Relaxed point defects in CaPtSn2 (Immm)

Each is one defect in a periodic cell, named by the atoms that it adds and removes. Nearby atoms may have rearranged, and its site needn't be the most stable one. Unless it was free, the lattice is the bulk crystal's, which may come from another functional.

One interstitial N atom (Ca12NPt12Sn24), relaxed in r2SCAN with the lattice free:
49
Lattice="0 9.5459 0 6.9991 -4.7729 -8.6982 -6.999 4.773 -8.6982" pbc="T T T"
Ca 0.01 2.442 -17.382
Ca 0.01 7.126 -17.382
N 0.01 4.784 -16.993
Ca 0.01 0.011 -13.853
Sn 0.01 3.25 -13.811
Sn 0.01 6.318 -13.811
Ca -2.335 4.784 -12.233
Ca 2.356 4.784 -12.233
Sn 2.322 -1.486 -12.145
Sn 2.322 1.507 -12.145
Sn -2.302 8.06 -12.145
Sn -2.302 11.053 -12.145
Pt 4.678 -2.414 -11.291
Pt 4.678 2.436 -11.291
Pt -4.657 7.132 -11.291
Pt -4.657 11.982 -11.291
Pt 0.01 2.423 -11.199
Pt 0.01 7.145 -11.199
Sn 4.529 0.011 -10.209
Sn -4.508 9.557 -10.209
Sn -4.651 4.784 -10.072
Sn 4.672 4.784 -10.072
Sn 0.01 0.011 -10.042
Sn 0.01 4.784 -10.025
Ca -2.346 2.533 -8.67
Ca 2.366 2.533 -8.67
Ca -2.346 7.034 -8.67
Ca 2.366 7.034 -8.67
Sn 5.061 0.011 -7.264
Sn -4.672 4.784 -7.318
Sn 0.01 4.784 -7.266
Sn 4.693 4.784 -7.318
Sn -5.04 9.557 -7.264
Sn 0.01 0.011 -7.178
Pt 4.7 -2.4 -6.119
Pt 4.7 2.421 -6.119
Pt -4.679 7.146 -6.119
Pt -4.679 11.967 -6.119
Pt 0.01 2.435 -6.049
Pt 0.01 7.132 -6.049
Sn 2.373 -1.479 -5.252
Sn 2.373 1.501 -5.252
Sn -2.352 8.066 -5.252
Sn -2.352 11.047 -5.252
Ca -2.337 4.784 -5.135
Ca 2.358 4.784 -5.135
Ca 0.01 0.011 -3.539
Sn 0.01 3.302 -3.427
Sn 0.01 6.266 -3.427
